Relaxed structures from a DFT study of these cases:
- (2,4-dimethylpentadienyl)(ethylcyclopentadienyl)ruthenium adsorbed on a full inhibitor layer of acetic acid (bound by AcOH + OH* → C2H3O2* + H2O; 3.4 per nm²) on amorphous SiO2 with 4.1 OH per nm²
- the reaction O-H* + Ru(EtCp)(dmpd) → O-Ru(EtCp)* + Hdmpd (Ru(EtCp)(dmpd) = (2,4-dimethylpentadienyl)(ethylcyclopentadienyl)ruthenium) at a full inhibitor layer of acetic acid (bound by AcOH + OH* → C2H3O2* + H2O; 3.4 per nm²) on amorphous SiO2 with 4.1 OH per nm²
- the reaction [C2H3O2]* + Ru(EtCp)(dmpd) → dmpd* + [C2H3O2]Ru(EtCp)* (Ru(EtCp)(dmpd) = (2,4-dimethylpentadienyl)(ethylcyclopentadienyl)ruthenium) at a full inhibitor layer of acetic acid (bound by AcOH + OH* → C2H3O2* + H2O; 3.4 per nm²) on amorphous SiO2 with 4.1 OH per nm²
- (2,4-dimethylpentadienyl)(ethylcyclopentadienyl)ruthenium adsorbed on a full inhibitor layer of acetic acid (bound by AcOH + OH* → C2H3O2* + H2O; 3.4 per nm²), less one molecule per cell, on amorphous SiO2 with 4.1 OH per nm²
- the reaction O-H* + Ru(EtCp)(dmpd) → O-Ru(EtCp)* + Hdmpd (Ru(EtCp)(dmpd) = (2,4-dimethylpentadienyl)(ethylcyclopentadienyl)ruthenium) at a full inhibitor layer of acetic acid (bound by AcOH + OH* → C2H3O2* + H2O; 3.4 per nm²), less one molecule per cell, on amorphous SiO2 with 4.1 OH per nm²
- the reaction [C2H3O2]* + Ru(EtCp)(dmpd) → dmpd* + [C2H3O2]Ru(EtCp) (Ru(EtCp)(dmpd) = (2,4-dimethylpentadienyl)(ethylcyclopentadienyl)ruthenium) at a full inhibitor layer of acetic acid (bound by AcOH + OH* → C2H3O2* + H2O; 3.4 per nm²), less one molecule per cell, on amorphous SiO2 with 4.1 OH per nm²

They can include metastable forms and reference structures, such as a clean host or a free molecule. Learned potentials proposed many of the starting structures, and made any amorphous part.

A slab (C8H20O64Si29), relaxed in r2SCAN+rVV10 with the first 34 atoms held:
121
Lattice="12.0481 0 0 -0.1842 12.0409 0 0 0 27.5" pbc="T T F"
H 6.495 8.504 6
H 1.397 2.37 6.221
H 5.891 4.253 6.189
H 11.44 11.547 6.235
O 0.269 11.591 6.618
O 0.771 2.226 6.933
O 8.161 3.645 7.092
H 10.633 4.226 7.212
Si 6.606 3.958 7.436
Si 6.571 8.685 7.449
Si 0.771 0.764 7.654
O 7.192 10.182 7.743
H 2.94 4.14 7.884
Si 9.444 3.98 8.027
O 5.941 2.668 8.148
O 7.549 7.546 8.092
O 5.076 8.57 8.086
O 2.237 0.405 8.21
O 6.488 5.182 8.481
O 9.145 0.083 8.704
O 11.695 0.874 8.784
O 9.067 5.368 8.81
O 3.884 10.753 8.875
O 9.703 2.679 8.951
Si 7.654 6.183 8.968
Si 7.948 10.878 9
Si 3.326 0.06 9.347
Si 10.2 1.178 9.301
Si 4.285 9.267 9.312
O 8.806 9.659 9.647
O 2.968 8.441 9.835
O 6.863 11.426 10.101
O 5.329 9.28 10.562
O 2.308 11.819 10.685
Si 3.009 4.296 9.326
O 3.031 5.893 9.448
O 4.47 1.161 9.657
Si 5.353 2.515 9.656
O 4.373 3.742 9.988
O 1.796 3.603 10.146
O 7.313 6.453 10.523
Si 2.862 7.018 10.561
O 6.53 2.629 10.768
O 10.323 1.096 10.905
O 1.411 6.789 11.247
Si 9.197 9.48 11.22
O 11.718 3.279 11.524
O 10.672 10.021 11.521
O 4.139 7.028 11.576
O 9.021 3.179 11.746
Si 1.284 3.312 11.659
O 9.01 7.964 11.736
Si 7.098 11.476 11.713
Si 10.437 2.375 11.91
Si 4.973 8.399 11.917
Si 7.586 2.451 11.976
Si 7.674 7.076 11.963
Si 1.991 0.284 12.134
O 7.893 0.87 12.089
O 8.176 10.361 12.093
O 1.948 1.921 12.205
O 0.309 11.813 12.36
O 6.406 7.947 12.523
O 1.684 4.58 12.628
Si 1.16 6.125 12.705
O 5.86 11.231 12.732
Si 11.382 10.633 12.84
O 3.979 9.231 12.879
O 7.991 5.931 13.049
O 11.677 6.165 13.258
O 2.733 11.596 13.253
O 10.711 1.861 13.397
O 0.177 9.371 13.412
O 7.037 2.848 13.453
O 1.909 7.183 13.701
O 10.334 11.302 13.897
H 5.644 4.794 14.048
Si 3.341 10.263 13.96
H 5.093 6.444 14.271
Si 1.116 8.463 14.366
Si 5.893 11.338 14.373
Si 10.29 0.773 14.511
Si 8.512 5.698 14.559
O 9.091 4.203 14.688
O 6.145 0.837 14.783
Si 7.33 1.924 14.772
C 5.2 5.48 14.771
Si 11.296 6.45 14.824
O 8.729 1.123 14.854
O 9.718 6.737 14.933
O 2.264 9.469 14.886
O 7.164 10.439 14.911
O 4.526 10.722 14.944
H 4.226 5.116 15.084
O 0.081 7.736 15.401
H 9.205 3.879 15.617
O 11.775 5.088 15.598
O 7.372 6.046 15.675
H 9.453 9.601 15.709
O 11.212 0.863 15.817
C 6.09 5.643 15.96
O 7.041 2.807 16.124
H 11.43 1.725 16.21
C 7.596 10.509 16.209
H 8.275 8.521 16.43
C 8.686 9.532 16.481
C 11.666 4.544 16.836
O 11.904 3.375 16.988
O 7.112 11.278 16.998
O 5.769 5.498 17.103
C 7.771 3 17.241
O 8.927 3.368 17.183
H 9.108 9.712 17.465
H 10.246 5.86 17.7
C 11.253 5.49 17.916
H 11.923 6.351 17.939
H 6.673 1.708 18.484
C 7.011 2.746 18.488
H 6.126 3.384 18.489
H 11.247 4.979 18.874
H 7.632 2.947 19.355

A slab (C22H40O64RuSi29), relaxed in r2SCAN+rVV10 with the first 34 atoms held:
156
Lattice="12.0481 0 0 -0.1842 12.0409 0 0 0 30" pbc="T T F"
H 6.495 8.504 6
H 1.397 2.37 6.221
H 5.891 4.253 6.189
H 11.44 11.547 6.235
O 0.269 11.591 6.618
O 0.771 2.226 6.933
O 8.161 3.645 7.092
H 10.633 4.226 7.212
Si 6.606 3.958 7.436
Si 6.571 8.685 7.449
Si 0.771 0.764 7.654
O 7.192 10.182 7.744
H 2.94 4.14 7.884
Si 9.444 3.98 8.027
O 5.941 2.668 8.148
O 7.549 7.546 8.092
O 5.076 8.57 8.086
O 2.237 0.405 8.21
O 6.488 5.182 8.481
O 9.145 0.083 8.704
O 11.695 0.874 8.784
O 9.067 5.368 8.81
O 3.884 10.753 8.875
O 9.703 2.679 8.951
Si 7.654 6.183 8.968
Si 7.948 10.878 9.001
Si 3.326 0.06 9.346
Si 10.2 1.178 9.301
Si 4.285 9.267 9.312
O 8.806 9.659 9.647
O 2.968 8.441 9.835
O 6.863 11.426 10.101
O 5.329 9.28 10.562
O 2.308 11.819 10.685
Si 3.001 4.294 9.332
O 2.989 5.891 9.473
O 4.47 1.166 9.663
Si 5.359 2.521 9.662
O 4.373 3.75 9.987
O 1.794 3.589 10.155
O 7.286 6.487 10.502
Si 2.845 7.024 10.582
O 6.535 2.653 10.781
O 10.34 1.091 10.904
Si 9.192 9.498 11.224
O 1.411 6.79 11.316
O 10.657 10.055 11.523
O 11.744 3.252 11.587
O 4.135 7.03 11.582
Si 1.308 3.302 11.678
O 9.015 7.974 11.729
Si 7.093 11.49 11.715
O 9.055 3.161 11.762
Si 7.672 7.096 11.934
Si 4.978 8.395 11.918
Si 10.461 2.332 11.958
Si 7.609 2.459 11.98
Si 1.998 0.289 12.125
O 7.906 0.878 12.059
O 8.151 10.356 12.1
O 1.996 1.922 12.222
O 0.308 11.85 12.347
O 6.409 7.947 12.529
O 1.741 4.563 12.647
Si 1.196 6.095 12.772
Si 11.407 10.647 12.83
O 5.857 11.298 12.752
O 3.994 9.236 12.882
O 7.978 5.897 12.957
O 2.737 11.594 13.237
O 0.284 9.381 13.276
O 10.737 1.787 13.431
O 11.741 6.045 13.403
O 7.075 2.846 13.471
H 5.609 5.255 13.632
O 1.931 7.175 13.758
Si 3.353 10.271 13.947
O 10.417 11.258 13.961
Si 1.135 8.498 14.323
Si 8.572 5.651 14.428
Si 5.885 11.384 14.395
O 9.326 4.236 14.471
H 4.201 5.9 14.534
Si 10.328 0.736 14.613
C 5.164 5.402 14.615
O 8.71 1.036 14.791
H 1.687 1.061 14.781
Si 7.376 1.913 14.783
O 9.659 6.818 14.803
O 6.143 0.873 14.865
Si 11.245 6.54 14.877
O 2.271 9.496 14.888
O 7.124 10.428 14.914
O 4.511 10.761 14.943
H 5.026 4.408 15.049
O 0.019 7.877 15.336
H 9.536 3.866 15.359
O 7.375 5.782 15.538
C 6.057 6.187 15.519
C 1.875 1.263 15.82
H 9.143 9.23 15.856
O 11.009 0.985 15.989
O 11.605 5.41 16.016
O 7.165 2.837 16.143
H 0.792 3.217 16.154
O 5.703 7.058 16.261
C 7.339 10.299 16.255
H 7.786 8.263 16.433
C 1.412 2.425 16.544
H 2.921 11.563 16.504
C 8.311 9.214 16.558
H 0.009 9.872 16.635
C 2.61 0.456 16.72
O 9.146 3.528 16.954
H 10.549 10.842 16.963
C 7.949 3.374 17.084
O 6.762 10.987 17.058
C 11.572 10.634 17.232
Ru 0.488 0.603 17.366
C 11.522 5.546 17.38
H 9.285 0.89 17.461
H 9.515 6.29 17.468
H 10.758 7.536 17.551
H 8.654 9.296 17.586
C 1.865 2.315 17.872
C 10.5 6.524 17.876
C 2.586 1.083 18.004
H 6.252 4.235 18.048
O 0.189 4.893 18.083
H 5.293 1.115 18.292
C 7.198 3.763 18.311
H 1.804 9.627 18.25
H 9.224 11.4 18.33
C 9.521 0.435 18.423
C 0.033 10.819 18.539
H 1.668 3.03 18.655
C 10.885 0.85 18.911
H 6.967 2.856 18.873
H 10.556 2.971 18.948
H 7.807 4.422 18.923
H 10.473 6.489 18.962
C 1.115 9.912 19.048
H 3.35 11.603 19.145
C 3.377 0.641 19.189
H 8.772 0.768 19.151
C 4.737 1.345 19.204
H 4.605 2.426 19.267
C 11.694 11.962 19.307
H 0.656 8.991 19.422
C 10.872 2.177 19.626
H 1.679 10.355 19.867
H 11.851 2.448 20.02
H 2.835 0.86 20.114
H 5.334 1.018 20.058
H 0.473 0.161 20.152
H 10.157 2.15 20.459

A slab (C15H28O64RuSi29), relaxed in r2SCAN+rVV10 with the first 34 atoms held:
137
Lattice="12.0481 0 0 -0.1842 12.0409 0 0 0 30" pbc="T T F"
H 6.495 8.504 6
H 1.397 2.37 6.221
H 5.891 4.253 6.189
H 11.44 11.547 6.235
O 0.269 11.591 6.618
O 0.771 2.226 6.933
O 8.161 3.645 7.092
H 10.633 4.226 7.212
Si 6.606 3.958 7.436
Si 6.571 8.685 7.449
Si 0.771 0.764 7.654
O 7.192 10.182 7.744
H 2.94 4.14 7.884
Si 9.444 3.98 8.027
O 5.941 2.668 8.148
O 7.549 7.546 8.092
O 5.076 8.57 8.086
O 2.237 0.405 8.21
O 6.488 5.182 8.481
O 9.145 0.083 8.704
O 11.695 0.874 8.784
O 9.067 5.368 8.81
O 3.884 10.753 8.875
O 9.703 2.679 8.951
Si 7.654 6.183 8.968
Si 7.948 10.878 9.001
Si 3.326 0.06 9.346
Si 10.2 1.178 9.301
Si 4.285 9.267 9.312
O 8.806 9.659 9.647
O 2.968 8.441 9.835
O 6.863 11.426 10.101
O 5.329 9.28 10.562
O 2.308 11.819 10.685
Si 3.008 4.3 9.326
O 3.01 5.896 9.451
O 4.466 1.166 9.658
Si 5.352 2.518 9.656
O 4.375 3.75 9.987
O 1.799 3.606 10.152
O 7.316 6.456 10.52
Si 2.854 7.02 10.567
O 6.526 2.634 10.77
O 10.319 1.096 10.905
Si 9.198 9.502 11.227
O 1.405 6.788 11.269
O 11.723 3.27 11.52
O 4.14 7.02 11.571
O 10.65 10.079 11.564
O 9.019 3.188 11.723
Si 1.286 3.311 11.662
O 9.025 7.976 11.727
Si 7.089 11.482 11.713
Si 10.431 2.376 11.911
Si 7.691 7.085 11.949
Si 4.981 8.387 11.915
Si 7.588 2.462 11.975
Si 1.994 0.287 12.131
O 7.877 0.877 12.099
O 8.156 10.359 12.098
O 1.972 1.929 12.21
O 0.307 11.851 12.379
O 6.415 7.935 12.519
O 1.681 4.58 12.644
Si 1.153 6.126 12.73
O 5.843 11.221 12.717
O 3.982 9.208 12.881
Si 11.355 10.7 12.889
O 8.015 5.929 13.026
O 2.745 11.571 13.223
O 11.682 6.125 13.327
O 10.672 1.911 13.409
O 0.153 9.416 13.433
O 7.061 2.883 13.452
H 5.576 5.292 13.729
O 1.885 7.209 13.713
Si 3.356 10.246 13.95
O 10.355 11.39 13.968
Si 1.1 8.503 14.369
Si 5.887 11.341 14.356
H 4.089 5.912 14.5
Si 10.324 0.882 14.619
H 2.588 2.926 14.587
Si 8.429 5.843 14.583
O 6.137 0.844 14.736
C 5.11 5.581 14.672
Si 7.313 1.944 14.768
O 8.718 1.178 14.917
Si 11.249 6.521 14.851
O 9.68 6.857 14.886
O 2.258 9.495 14.889
O 7.173 10.461 14.895
O 4.521 10.736 14.938
O 8.926 4.365 14.962
H 2.437 0.316 15.3
H 5.118 4.692 15.308
C 5.883 6.671 15.345
O 0.067 7.784 15.414
O 7.22 6.402 15.531
C 2.531 2.539 15.594
O 11.636 5.209 15.778
O 5.426 7.691 15.772
H 9.447 9.73 15.814
O 11.192 1.143 15.893
H 8.861 4.097 15.912
C 2.461 1.156 15.969
O 6.903 2.829 16.089
C 7.505 10.495 16.215
H 8.285 8.558 16.421
C 8.639 9.585 16.531
Ru 0.745 2.192 16.615
C 2.523 3.329 16.797
H 2.549 4.409 16.845
C 11.221 4.8 16.983
O 6.911 11.193 17
C 7.439 2.963 17.313
O 11.435 3.652 17.332
C 2.345 1.082 17.39
H 9.619 6.141 17.429
O 8.458 3.602 17.476
H 8.981 9.76 17.547
H 1.593 11.097 17.608
H 4.111 11.216 17.713
C 2.4 2.436 17.901
C 10.558 5.8 17.869
H 11.203 6.677 17.977
H 6.701 1.22 18.216
C 2.093 11.871 18.196
H 5.6 2.58 18.289
C 6.651 2.3 18.383
C 3.495 11.399 18.595
H 10.352 5.351 18.835
H 2.315 2.715 18.942
H 1.666 0.002 19.088
H 4.183 0.11 19.206
H 3.444 10.474 19.172
H 7.043 2.553 19.364

A slab (C8H20O64Si29), relaxed in r2SCAN+rVV10 with the first 34 atoms held:
121
Lattice="12.0481 0 0 -0.1842 12.0409 0 0 0 27.5" pbc="T T F"
H 6.495 8.504 6
H 1.397 2.37 6.221
H 5.891 4.253 6.189
H 11.44 11.547 6.235
O 0.269 11.591 6.618
O 0.771 2.226 6.933
O 8.161 3.645 7.092
H 10.633 4.226 7.212
Si 6.606 3.958 7.436
Si 6.571 8.685 7.449
Si 0.771 0.764 7.654
O 7.192 10.182 7.743
H 2.94 4.14 7.884
Si 9.444 3.98 8.027
O 5.941 2.668 8.148
O 7.549 7.546 8.092
O 5.076 8.57 8.086
O 2.237 0.405 8.21
O 6.488 5.182 8.481
O 9.145 0.083 8.704
O 11.695 0.874 8.784
O 9.067 5.368 8.81
O 3.884 10.753 8.875
O 9.703 2.679 8.951
Si 7.654 6.183 8.968
Si 7.948 10.878 9
Si 3.326 0.06 9.347
Si 10.2 1.178 9.301
Si 4.285 9.267 9.312
O 8.806 9.659 9.647
O 2.968 8.441 9.835
O 6.863 11.426 10.101
O 5.329 9.28 10.562
O 2.308 11.819 10.685
Si 3.007 4.298 9.332
O 3.013 5.893 9.473
O 4.477 1.163 9.665
Si 5.362 2.52 9.663
O 4.375 3.744 9.99
O 1.796 3.598 10.156
O 7.301 6.467 10.516
Si 2.854 7.025 10.583
O 6.551 2.669 10.777
O 10.326 1.074 10.903
Si 9.206 9.478 11.214
O 1.417 6.795 11.299
O 10.696 9.999 11.47
O 11.743 3.235 11.572
O 4.139 7.04 11.588
Si 1.312 3.307 11.678
O 9.007 7.966 11.732
Si 7.103 11.471 11.715
Si 10.484 2.302 11.945
O 9.072 3.155 11.861
Si 4.965 8.416 11.923
O 7.908 0.872 12.028
Si 7.595 2.442 11.992
Si 7.656 7.099 11.955
Si 2.007 0.29 12.135
O 8.2 10.373 12.093
O 1.989 1.924 12.218
O 0.314 11.831 12.318
O 6.403 7.983 12.521
O 1.702 4.573 12.646
Si 1.173 6.116 12.758
Si 11.444 10.594 12.773
O 5.884 11.262 12.762
O 3.972 9.256 12.876
O 7.93 5.944 13.036
O 11.697 6.131 13.325
O 0.304 9.354 13.272
O 2.732 11.609 13.265
O 10.75 1.772 13.433
O 7.073 2.818 13.484
H 9.281 3.891 13.711
O 1.931 7.161 13.759
O 10.408 11.208 13.869
H 5.211 6.231 13.98
Si 3.343 10.277 13.972
H 5.657 4.546 14.161
Si 1.139 8.477 14.351
Si 5.898 11.351 14.411
Si 10.256 0.644 14.496
Si 8.508 5.74 14.537
O 9.193 4.27 14.596
O 8.676 0.963 14.693
C 5.221 5.397 14.683
O 6.116 0.852 14.849
Si 7.355 1.877 14.808
O 9.67 6.834 14.844
Si 11.249 6.532 14.858
O 2.266 9.489 14.899
O 7.155 10.428 14.934
H 4.203 5.175 14.993
O 4.524 10.73 14.955
O 0.021 7.857 15.351
O 7.373 5.967 15.671
O 11.746 5.277 15.794
H 9.435 9.566 15.772
O 10.998 0.754 15.913
C 6.029 5.767 15.884
O 7.264 2.814 16.145
C 7.582 10.501 16.241
H 8.237 8.504 16.487
C 8.655 9.513 16.532
H 10.468 1.251 16.561
H 0.097 2.949 16.837
C 11.161 4.827 16.945
O 5.594 5.926 16.985
O 7.102 11.289 17.011
C 8.07 2.835 17.248
O 9.126 2.255 17.289
O 10.134 5.294 17.359
H 9.063 9.694 17.522
C 11.963 3.738 17.568
H 0.889 4.137 17.859
H 7.535 4.707 18.043
C 7.497 3.657 18.342
H 11.442 3.341 18.433
H 6.448 3.407 18.495
H 8.078 3.516 19.248

A slab (C22H40O64RuSi29), relaxed in r2SCAN+rVV10 with the first 34 atoms held:
156
Lattice="12.0481 0 0 -0.1842 12.0409 0 0 0 30" pbc="T T F"
H 6.495 8.504 6
H 1.397 2.37 6.221
H 5.891 4.253 6.189
H 11.44 11.547 6.235
O 0.269 11.591 6.618
O 0.771 2.226 6.933
O 8.161 3.645 7.092
H 10.633 4.226 7.212
Si 6.606 3.958 7.436
Si 6.571 8.685 7.449
Si 0.771 0.764 7.654
O 7.192 10.182 7.744
H 2.94 4.14 7.884
Si 9.444 3.98 8.027
O 5.941 2.668 8.148
O 7.549 7.546 8.092
O 5.076 8.57 8.086
O 2.237 0.405 8.21
O 6.488 5.182 8.481
O 9.145 0.083 8.704
O 11.695 0.874 8.784
O 9.067 5.368 8.81
O 3.884 10.753 8.875
O 9.703 2.679 8.951
Si 7.654 6.183 8.968
Si 7.948 10.878 9.001
Si 3.326 0.06 9.346
Si 10.2 1.178 9.301
Si 4.285 9.267 9.312
O 8.806 9.659 9.647
O 2.968 8.441 9.835
O 6.863 11.426 10.101
O 5.329 9.28 10.562
O 2.308 11.819 10.685
Si 3.001 4.305 9.331
O 2.992 5.898 9.471
O 4.473 1.168 9.668
Si 5.356 2.527 9.663
O 4.373 3.754 9.984
O 1.798 3.597 10.158
O 7.338 6.441 10.531
Si 2.845 7.026 10.59
O 6.54 2.682 10.785
O 10.309 1.07 10.905
Si 9.216 9.477 11.212
O 1.416 6.791 11.321
O 10.709 9.998 11.465
O 11.738 3.231 11.551
O 4.141 7.032 11.58
Si 1.308 3.313 11.679
O 9.019 7.971 11.741
Si 7.111 11.473 11.708
Si 10.477 2.31 11.932
O 9.064 3.16 11.85
Si 4.967 8.403 11.915
Si 7.583 2.463 12
Si 7.673 7.09 11.972
Si 2.013 0.297 12.134
O 7.872 0.887 12.052
O 8.228 10.398 12.089
O 1.988 1.928 12.221
O 0.32 11.837 12.316
O 6.423 8.006 12.474
O 1.677 4.568 12.657
O 5.885 11.227 12.739
Si 1.177 6.117 12.789
Si 11.455 10.598 12.765
O 3.968 9.249 12.866
O 7.927 5.992 13.111
O 0.312 9.367 13.284
O 2.74 11.613 13.265
O 10.756 1.786 13.422
O 11.698 6.14 13.371
O 7.082 2.848 13.506
H 9.348 3.973 13.665
O 1.93 7.185 13.765
O 10.427 11.219 13.866
Si 3.346 10.27 13.958
Si 1.141 8.484 14.36
Si 5.904 11.335 14.376
Si 10.269 0.656 14.475
O 9.255 4.282 14.575
Si 8.478 5.726 14.631
O 8.689 0.944 14.686
O 6.129 0.831 14.812
Si 7.368 1.862 14.78
H 4.094 2.859 14.785
H 6.656 8.067 14.781
Si 11.241 6.55 14.898
O 9.658 6.84 14.937
H 5.139 7.165 14.914
O 2.273 9.501 14.909
O 7.225 10.491 14.898
O 4.54 10.714 14.942
O 0.024 7.88 15.376
H 6.433 4.927 15.516
O 3.68 5.352 15.541
C 5.894 7.714 15.481
C 3.806 2.993 15.829
O 10.993 0.779 15.908
H 2.727 2.824 15.881
O 11.759 5.311 15.852
C 7.177 5.603 15.95
H 5.418 8.583 15.933
H 8.972 8.898 15.853
O 7.323 2.636 16.21
C 4.084 4.428 16.24
C 7.579 10.484 16.209
H 9.691 10.465 16.177
H 4.317 2.263 16.452
C 6.501 6.819 16.519
C 8.875 9.796 16.46
H 10.436 1.236 16.565
H -0.01 2.873 16.667
H 7.71 5.036 16.711
C 11.181 4.791 16.965
H 3.322 8.551 17.043
O 6.885 11.007 17.051
C 7.824 2.167 17.391
O 4.74 4.54 17.36
H 2.288 6.129 17.375
O 8.997 1.922 17.533
C 11.95 3.613 17.464
O 10.185 5.254 17.459
H 8.972 9.565 17.518
H 0.918 3.926 17.715
C 6.895 7.431 17.732
H 6.839 8.514 17.809
C 3.41 7.944 17.931
C 2.85 6.669 18.124
H 6.321 1.009 18.227
H 5.99 2.744 18.322
H 11.459 3.182 18.331
H 7.025 4.658 18.339
Ru 5.067 6.421 18.26
C 6.769 1.989 18.424
C 7.085 6.752 18.977
C 6.766 5.377 19.097
C 4.174 8.252 19.097
H 2.782 4.104 19.296
H 4.743 9.157 19.253
H 7.211 1.98 19.417
C 3.22 6.168 19.431
H 0.619 5.347 19.81
C 2.736 4.899 20.047
C 4.026 7.178 20.031
H 6.721 4.978 20.106
H 7.113 8.606 20.094
C 7.438 7.568 20.185
H 8.527 7.569 20.299
C 1.312 5.033 20.593
H 3.419 4.603 20.849
H 0.956 4.083 20.997
H 4.461 7.127 21.019
H 7.016 7.137 21.093
H 1.27 5.78 21.387

A slab (C13H28O62Si29), relaxed in r2SCAN+rVV10 with the first 34 atoms held:
132
Lattice="12.0481 0 0 -0.1842 12.0409 0 0 0 30" pbc="T T F"
H 6.495 8.504 6
H 1.397 2.37 6.221
H 5.891 4.253 6.189
H 11.44 11.547 6.235
O 0.269 11.591 6.618
O 0.771 2.226 6.933
O 8.161 3.645 7.092
H 10.633 4.226 7.212
Si 6.606 3.958 7.436
Si 6.571 8.685 7.449
Si 0.771 0.764 7.654
O 7.192 10.182 7.744
H 2.94 4.14 7.884
Si 9.444 3.98 8.027
O 5.941 2.668 8.148
O 7.549 7.546 8.092
O 5.076 8.57 8.086
O 2.237 0.405 8.21
O 6.488 5.182 8.481
O 9.145 0.083 8.704
O 11.695 0.874 8.784
O 9.067 5.368 8.81
O 3.884 10.753 8.875
O 9.703 2.679 8.951
Si 7.654 6.183 8.968
Si 7.948 10.878 9.001
Si 3.326 0.06 9.346
Si 10.2 1.178 9.301
Si 4.285 9.267 9.312
O 8.806 9.659 9.647
O 2.968 8.441 9.835
O 6.863 11.426 10.101
O 5.329 9.28 10.562
O 2.308 11.819 10.685
Si 3.006 4.306 9.332
O 2.984 5.898 9.485
O 4.471 1.17 9.669
Si 5.359 2.527 9.666
O 4.378 3.758 9.984
O 1.804 3.594 10.155
O 7.304 6.476 10.514
Si 2.844 7.032 10.598
O 6.532 2.678 10.8
O 10.303 1.052 10.901
Si 9.213 9.479 11.211
O 1.409 6.816 11.327
O 11.731 3.215 11.514
O 10.708 9.997 11.451
O 4.138 7.041 11.586
Si 1.294 3.31 11.667
O 9.009 7.973 11.738
Si 7.109 11.469 11.711
O 9.068 3.158 11.816
Si 10.471 2.303 11.914
Si 4.967 8.41 11.927
Si 7.595 2.457 12.001
Si 7.657 7.101 11.958
Si 2.013 0.303 12.132
O 7.876 0.879 12.054
O 8.226 10.394 12.092
O 1.991 1.938 12.224
O 0.315 11.856 12.296
O 6.412 7.998 12.52
O 1.614 4.576 12.651
Si 11.463 10.605 12.741
O 5.887 11.218 12.747
Si 1.128 6.128 12.777
O 3.956 9.255 12.866
O 7.931 5.94 13.025
O 0.347 9.379 13.228
H 5.462 4.981 13.255
O 11.645 6.168 13.346
O 2.728 11.616 13.272
O 10.748 1.793 13.406
H 4.269 3.576 13.44
O 7.157 2.842 13.521
H 9.362 3.946 13.687
C 4.663 4.514 13.817
O 1.887 7.157 13.796
O 10.443 11.212 13.855
Si 3.34 10.273 13.965
Si 1.12 8.499 14.345
Si 5.902 11.348 14.386
Si 10.302 0.651 14.468
O 9.288 4.317 14.574
Si 8.447 5.726 14.56
O 8.721 0.928 14.709
O 6.127 0.858 14.785
Si 7.4 1.843 14.795
C 4.167 5.077 14.921
Si 11.164 6.604 14.861
O 9.58 6.888 14.877
O 2.264 9.492 14.906
O 7.215 10.522 14.945
O 4.538 10.716 14.944
H 2.629 3.583 15.171
O -0.047 7.935 15.327
C 4.678 6.335 15.477
H 6.645 4.634 15.578
C 3.025 4.463 15.679
H 3.923 7.09 15.694
H 9.25 9.331 15.705
H 2.213 5.185 15.806
C 7.06 5.623 15.773
C 5.94 6.611 15.844
O 11.083 0.795 15.866
O 11.673 5.402 15.865
H 7.129 8.351 15.928
O 7.328 2.644 16.219
C 7.661 10.695 16.227
H 10.56 1.304 16.512
C 6.297 7.911 16.477
H 5.467 8.617 16.489
C 8.958 10.007 16.503
H 9.731 10.769 16.631
H 3.345 4.173 16.685
H 7.57 5.58 16.745
H 0.123 3.056 16.812
C 11.067 4.866 16.956
O 7.047 11.358 17.023
C 8.091 2.584 17.333
O 9.214 2.144 17.353
O 9.996 5.243 17.356
H 8.876 9.474 17.449
H 6.647 7.758 17.504
C 11.91 3.798 17.569
H 0.799 4.241 17.914
H 6.755 3.961 18.271
H 11.382 3.331 18.393
C 7.365 3.097 18.529
H 6.691 2.305 18.867
H 8.071 3.335 19.318

A molecule (C9H12O2Ru), relaxed in r2SCAN+rVV10:
24
C9H12O2Ru
C -0.67 1.221 -4.219
C -0.429 1.128 -2.749
O 0.755 1.056 -2.288
O -1.408 1.096 -1.934
H -0.8 0.208 -4.606
H 0.186 1.669 -4.717
H -1.583 1.777 -4.419
Ru -0.035 0.901 -0.309
C 1.376 0.328 1.163
C 0.193 -0.492 1.224
C 0.143 -1.974 1.07
C 0.35 -2.685 2.411
C -0.922 0.365 1.538
C -0.445 1.704 1.587
C 0.982 1.68 1.354
H 2.372 -0.023 0.936
H -0.822 -2.259 0.642
H 0.913 -2.287 0.36
H -0.421 -2.396 3.127
H 1.318 -2.427 2.843
H 0.31 -3.768 2.286
H -1.948 0.047 1.642
H -1.043 2.588 1.747
H 1.627 2.545 1.311
